Relaxed structures: amorphous Si oxynitride with 32% N

A learned potential made each cell by melting and quenching, and set its density. DFT then relaxed only the atoms.

A cell of the glass (N16O34Si29), relaxed in r2SCAN:
79
Lattice="10.1029 0 0 0 10.1029 0 0 0 10.1029" pbc="T T T"
N 6.529 7.623 0.183
Si 8.14 8.383 0.214
O 9.936 4.223 0.346
O 6.345 0.718 0.48
Si 7.241 6.084 0.606
Si 4.766 0.589 0.718
O 4.323 9.129 0.741
Si 7.852 1.159 1.006
O 2.002 2.945 1.007
N 8.838 9.813 1.005
N 8.711 6.937 1.084
Si 0.501 9.471 1.362
Si 0.686 3.643 1.628
O 1.725 0.397 1.924
O 6.446 5.531 1.928
O 4.552 1.031 2.382
O 9.853 2.642 2.487
O 1.341 4.743 2.615
N 0.505 8.257 2.585
N 7.486 1.603 2.654
Si 9.233 7.152 2.735
Si 2.899 0.59 3.06
Si 6.063 1.091 3.475
Si 6.369 6.159 3.462
Si 8.941 2.001 3.733
N 3.166 9.123 3.702
O 5.062 7.088 3.786
N 7.741 7.113 3.757
O 2.683 1.96 3.915
Si 1.696 8.156 3.917
Si 1.211 5.353 4.121
N 9.898 6.243 4.064
O 2.27 6.624 4.219
O 6.291 4.835 4.441
N 5.773 9.761 4.413
N 9.582 0.691 4.459
Si 4.602 8.478 4.515
N 6.098 2.065 4.889
N 8.559 3.25 4.926
Si 6.902 3.54 5.226
Si 8.703 6.733 5.19
N 1.073 4.041 5.318
O 1.115 8.844 5.264
Si 2.185 2.648 5.354
Si 0.455 0.206 5.678
Si 6.045 0.625 5.854
O 1.554 1.381 6.113
Si 9.546 4.015 6.145
O 8.525 8.018 6.147
O 3.495 3.178 6.166
O 8.862 5.516 6.275
N 4.313 8.152 6.257
O 4.615 0.718 6.631
O 7.279 0.142 6.795
O 6.857 3.765 6.839
O 3.37 5.59 6.999
Si 8.488 9.205 7.247
O 5.974 6.19 7.323
Si 4.437 6.769 7.292
N 10.022 9.933 7.316
Si 4.074 9.49 7.354
Si 3.577 4.063 7.527
O 9.443 3.564 7.788
O 2.581 9.554 7.932
Si 6.371 4.758 8.017
O 4.95 4.056 8.408
O 5.206 9.358 8.533
Si 1.122 9.957 8.55
O 2.505 3.514 8.59
O 8.284 8.591 8.722
O 4.147 7.132 8.894
O 1.265 1.352 9.166
Si 8.835 3.714 9.343
N 7.472 4.89 9.376
Si 2.416 2.337 9.689
Si 5.068 8.216 9.686
O 3.838 1.554 9.943
O 0.928 9.054 9.922
O 8.332 2.28 10.007

A cell of the glass (N16O34Si29), relaxed in r2SCAN:
79
Lattice="10.1029 0 0 0 10.1029 0 0 0 10.1029" pbc="T T T"
O 1.037 4.867 0.001
O 8.058 10.081 0.091
O 7.204 5.555 0.182
O 2.342 2.591 0.273
Si 6.882 0.967 0.613
N 7.875 2.326 0.617
Si 5.862 4.791 0.735
O 4.927 6.136 1.03
Si 5.397 7.714 0.955
O 4.194 8.828 1.082
O 0.085 0.866 1.243
Si 0.498 5.288 1.464
Si 2.662 2.483 1.896
Si 8.028 3.31 1.987
O 6.396 0.452 2.125
O 6.56 7.965 2.133
O 3.843 3.558 2.161
N 6.422 3.995 2.183
N 9.318 4.484 2.186
Si 3.477 9.431 2.437
N 1.355 6.141 2.476
Si 9.591 0.878 2.738
N 3.285 1.034 2.748
O 2.134 8.635 2.736
O 1.387 3.02 2.763
Si 7.072 9.294 2.916
N 8.83 2.336 3.24
Si 5.078 3.773 3.211
N 8.7 9.537 3.183
Si 10.09 3.509 3.466
O 4.541 8.797 3.51
Si 1.658 7.306 3.562
O 0.642 0.533 3.873
O 4.684 5.129 3.993
O 5.125 2.462 4.187
Si 3.806 1.499 4.41
O 0.471 7.949 4.52
Si 9.869 9.388 4.46
O 2.735 6.808 4.711
O 6.634 9.284 4.714
O 0.283 3.957 5.009
Si 4.965 8.834 5.046
Si 3.99 5.932 5.197
O 2.791 2.462 5.296
N 4.111 0.168 5.535
O 6.953 4.918 5.546
N 5.177 7.197 5.674
N 9.226 9.94 5.987
Si 7.702 9.193 6.14
Si 6.671 6.435 6.195
N 8.024 7.523 6.233
O 3.631 4.79 6.342
Si 0.111 4.223 6.625
Si 2.962 3.315 6.715
O 0.041 5.821 6.84
O 1.814 0.307 7.029
Si 3.43 0.511 7.121
O 8.751 3.698 7.106
Si 7.208 4.213 7.054
Si 9.393 7.142 7.329
O 6.672 9.643 7.3
Si 0.299 9.872 7.337
O 0.436 8.26 7.474
O 6.359 2.948 7.557
N 1.467 3.596 7.58
N 3.848 2.145 7.684
N 6.666 5.718 7.758
O 4.162 9.478 8.038
O 9.816 0.452 8.623
Si 5.691 9.507 8.638
Si 5.258 2.465 8.679
O 8.711 7.073 8.811
Si 7.167 6.652 9.085
Si 1.251 3.386 9.369
N 5.691 0.959 9.471
O 9.967 2.664 9.514
N 6.088 8.01 9.479
O 5.203 3.725 9.755
Si 9.258 1.236 10.002

A cell of the glass (N16O34Si29), relaxed in r2SCAN:
79
Lattice="10.1029 0 0 0 10.1029 0 0 0 10.1029" pbc="T T T"
Si 0.148 2.826 0.201
Si 4.079 3.665 0.165
O 0.61 1.253 0.341
N 5.253 9.454 0.436
N 5.665 4.135 0.789
O 7.839 5.864 0.822
Si 1.314 9.962 0.832
Si 6.113 5.763 0.895
O 1.337 6.182 1.178
N 5.78 1.52 1.505
O 3.635 3.15 1.691
O 0.097 3.454 1.663
O 0.562 8.759 1.745
O 2.562 0.271 1.78
O 5.007 6.316 2.033
Si 5.703 10.017 2.033
Si 5.25 3.013 2.051
Si 1.195 7.34 2.354
O 7.182 9.785 2.714
N 2.84 7.781 2.832
Si 3.046 9.463 3.033
Si 9.77 3.086 3.144
O 4.631 9.73 3.24
N 9.745 1.349 3.283
O 8.253 3.649 3.339
Si 3.949 6.522 3.317
O 5.665 3.115 3.581
Si 8.255 0.406 3.674
N 0.348 6.766 3.824
O 2.783 5.491 3.976
O 0.679 3.892 4.119
O 2.022 9.969 4.242
Si 0.471 0.269 4.318
N 9.26 9.244 4.3
Si 7.091 3.169 4.369
Si 1.208 5.384 4.526
O 5.092 6.675 4.47
O 7.708 6.949 4.81
Si 9.233 7.614 4.847
N 7.652 1.581 4.875
Si 6.385 6.119 5.299
N 6.739 4.4 5.47
O 0.25 0.893 5.89
O 0.823 5.442 6.132
Si 8.668 1.364 6.272
N 9.582 7.677 6.578
O 5.207 1.144 6.915
Si 5.829 4.414 6.95
O 5.797 6.071 6.854
O 8.854 2.788 7.018
O 4.413 3.628 7.008
N 7.927 10.08 6.971
O 2.133 8.917 7.139
Si 1.445 0.333 7.249
N 2.448 1.581 7.313
Si 0.093 6.246 7.376
Si 6.356 0.232 7.615
Si 3.985 2.107 7.576
Si 9.019 8.915 7.676
O 5.771 8.873 7.944
O 0.087 9.986 8.1
O 6.737 3.846 8.171
Si 8.357 3.772 8.258
N 8.833 5.469 8.257
Si 2.261 8.068 8.539
N 1.316 6.602 8.575
O 6.671 1.008 9.009
O 3.747 7.653 8.951
O 8.514 8.046 8.99
N 4.282 2.221 9.313
Si 5.229 8.184 9.318
Si 7.885 6.558 9.384
O 1.032 3.979 9.548
O 8.817 2.928 9.564
N 6.152 6.788 9.603
O 1.871 9.141 9.69
O 3.277 4.98 9.779
Si 1.704 5.448 9.837
Si 5.407 1.09 10.015

A cell of the glass (N16O34Si29), relaxed in r2SCAN:
79
Lattice="10.1029 0 0 0 10.1029 0 0 0 10.1029" pbc="T T T"
O 8.097 4.982 0.045
Si 5.557 2.884 0.119
O 3.07 5.65 0.059
Si 1.789 1.325 0.177
N 7.518 7.588 0.249
N 7.48 0.342 0.493
O 2.755 0.183 0.741
Si 9.165 0.351 0.972
N 5.26 9.206 1.039
O 5.016 1.691 1.08
O 2.678 7.817 1.2
O 1.569 2.423 1.33
O 6.633 3.43 1.257
O 9.582 8.981 1.32
O 9.757 6.455 1.368
Si 7.945 4.347 1.533
Si 3.57 9.1 1.547
Si 3.046 6.241 1.577
Si 8.712 7.652 1.569
Si 5.984 0.546 1.679
O 9.251 1.419 2.125
N 9.552 3.908 2.06
O 1.825 5.39 2.304
Si 0.336 2.501 2.388
Si 0.259 5.395 2.44
N 4.362 6.202 2.513
O 7.462 5.397 2.689
N 6.244 0.418 3.34
N 8.433 7.784 3.3
N 3.686 9.315 3.287
O 1.104 8.203 3.51
O 1.019 2.088 3.808
O 9.786 5.666 3.948
Si 8.222 6.177 3.91
Si 4.481 6.517 4.097
Si 5.253 9.243 4.128
Si 9.726 8.546 4.169
O 9.593 0.058 4.27
O 5.697 7.693 4.273
Si 2.469 8.647 4.325
O 5.37 2.662 4.787
Si 6.254 1.314 4.853
Si 0.71 0.946 4.951
O 4.648 5.165 4.992
N 3.267 7.338 5.135
O 7.529 5.897 5.315
N 1.802 9.763 5.498
O 7.655 1.75 5.55
N 5.473 10.09 5.649
O 9.788 8.058 5.747
Si 4.882 3.832 5.812
N 0.253 1.789 6.337
Si 8.759 2.337 6.594
Si 0.898 8.723 6.635
O 3.614 3.216 6.657
O 8.662 3.948 6.685
Si 7.484 5.057 6.688
O 6.104 4.21 6.832
Si 3.317 7.232 6.859
O 1.799 7.571 7.306
Si 5.098 9.797 7.302
O 4.301 8.403 7.469
O 3.771 5.858 7.623
O 4.3 0.994 7.878
O 7.623 6.138 7.889
O 0.405 9.627 7.854
Si 0.377 1.149 7.986
N 8.753 1.554 8.147
Si 3.485 2.393 8.067
N 6.449 9.678 8.427
N 1.911 1.859 8.647
Si 7.353 1.001 8.886
O 6.48 2.325 9.016
Si 4.159 5.226 9.086
N 4.255 3.491 9.244
O 5.622 5.815 9.527
Si 7.211 6.124 9.455
O 0.215 0.782 9.992
Si 6.526 8.946 10.012

A cell of the glass (N16O34Si29), relaxed in r2SCAN:
79
Lattice="10.1029 0 0 0 10.1029 0 0 0 10.1029" pbc="T T T"
O 8.86 9.105 0.383
O 4.62 1.301 0.534
O 4.351 3.88 0.471
Si 1.441 6.524 0.541
Si 7.306 8.974 0.838
N 0.409 1.332 0.985
Si 9.896 2.954 1.14
O 6.902 0.4 1.295
O 8.375 3.157 1.62
Si 5.602 1.236 1.848
Si 4.729 4.212 2.05
N 7.078 7.812 2.08
O 1.043 6.597 2.167
O 2.141 9.49 2.189
Si 1.333 0.778 2.32
O 0.693 3.697 2.295
O 5.432 5.684 2.33
N 5.848 2.885 2.395
O 3.988 7.774 2.592
O 2.507 1.863 2.656
Si 5.534 7.275 2.788
Si 7.442 3.194 2.959
O 5.113 0.331 3.106
N 3.315 4.37 3.088
Si 1.961 3.27 3.239
Si 2.832 8.629 3.388
O 0.356 0.778 3.581
Si 7.761 8.005 3.701
O 7.452 4.591 3.788
Si 0.658 6.66 3.852
O 8.494 9.403 3.901
N 8.037 2.107 4.117
Si 9.044 0.744 4.312
N 8.977 6.727 4.264
N 6.108 8.141 4.316
N 1.547 8.012 4.371
Si 3.282 5.117 4.639
Si 5.168 9.688 4.576
O 1.392 2.959 4.772
N 1.521 5.46 4.841
N 3.544 9.269 4.838
Si 8.17 5.356 5.038
O 4.329 6.281 5.138
O 3.752 3.84 5.576
O 5.515 0.744 5.682
Si 8.314 2.568 5.795
Si 0.904 4.143 5.821
N 9.214 4.132 5.839
Si 2.224 8.737 5.83
N 9.104 1.051 6.001
O 6.9 5.819 5.994
O 1.296 9.964 6.338
Si 5.396 6.324 6.45
O 6.975 2.63 6.732
Si 10.051 0.265 7.139
Si 5.768 1.572 7.091
Si 3.703 3.926 7.185
O 5.574 7.763 7.233
O 2.463 7.933 7.272
N 1.856 4.072 7.401
O 4.622 5.282 7.483
O 9.409 9.025 7.877
O 6.221 0.309 8.026
N 4.536 2.555 7.965
O 0.198 1.4 8.279
Si 5.604 8.939 8.386
Si 2.668 8.482 8.849
O 4.069 9.264 8.786
Si 1.435 3.842 9.101
Si 9.955 8.664 9.389
N 1.399 9.514 9.395
N 2.338 2.399 9.534
Si 1.18 1.112 9.56
Si 4.037 2.499 9.7
O 10.031 3.572 9.724
O 0.192 7.109 9.736
O 6.425 8.442 9.678
O 2.719 7.374 10.046
O 1.853 5.068 10.083

A cell of the glass (N16O34Si29), relaxed in r2SCAN:
79
Lattice="10.1029 0 0 0 10.1029 0 0 0 10.1029" pbc="T T T"
Si 7.525 3.643 0.033
N 9.266 3.926 0.06
N 4.386 6.037 0.198
O 9.023 8.54 0.51
Si 2.678 0.845 0.66
O 3.131 2.406 0.847
O 3.972 9.989 1.1
O 9.37 6.211 1.424
Si 9.18 4.621 1.643
N 7.555 4.056 1.787
O 1.662 0.599 1.945
Si 9.301 7.76 1.921
Si 4.536 5.916 1.961
Si 3.674 2.912 2.309
N 4.911 4.121 2.294
O 5.749 6.922 2.52
O 0.573 8.427 2.502
O 0.056 4 2.745
Si 4.389 10.044 2.684
Si 6.391 3.533 2.839
N 3.192 6.334 2.817
O 8.011 8.24 2.788
O 4.223 1.528 3.04
Si 1.521 9.561 3.074
O 2.523 3.447 3.241
Si 6.566 8.005 3.436
O 3.148 9.064 3.391
N 5.838 9.623 3.499
O 9.547 6.568 3.805
Si 1.132 3.792 3.911
Si 3.204 7.265 4.141
N 6.505 2.542 4.21
O 1.111 0.048 4.519
O 8.029 4.745 4.639
Si 6.225 0.818 4.741
O 0.756 2.546 4.845
O 1.281 5.039 4.92
Si 8.353 6.327 4.935
O 1.769 7.584 4.868
Si 0.608 6.498 4.974
N 6.88 7.167 4.953
O 7.634 0.49 5.494
Si 7.106 3.668 5.516
N 4.205 7.076 5.519
Si 1.063 1.199 5.629
O 4.888 0.61 5.712
O 5.863 4.73 5.843
Si 5.711 6.343 5.964
N 9.5 6.75 6.136
N 7.901 2.95 6.719
O 2.426 1.317 6.752
Si 8.333 1.367 6.778
N 10.1 1.078 6.941
Si 4.136 0.456 7.176
Si 3.912 7.388 7.208
N 3.377 8.986 7.541
N 5.475 6.732 7.663
Si 9.668 7.202 7.753
O 0.742 8.32 7.919
O 2.885 6.376 7.997
O 7.76 0.657 8.094
Si 1.228 1.566 8.067
O 8.301 7.915 8.223
N 4.944 1.113 8.412
O 10.056 5.765 8.407
O 1.106 3.124 8.475
Si 2.042 8.899 8.687
Si 6.454 0.895 9.048
Si 0.481 4.473 9.219
N 1.851 0.466 9.276
O 6.596 4.649 9.254
Si 5.822 6.097 9.269
Si 2.811 6.312 9.651
Si 7.701 8.359 9.681
O 2.312 7.872 9.943
O 6.666 9.586 9.887
O 6.925 2.151 10.043
O 1.753 5.129 10.05
O 6.84 7.05 10.095
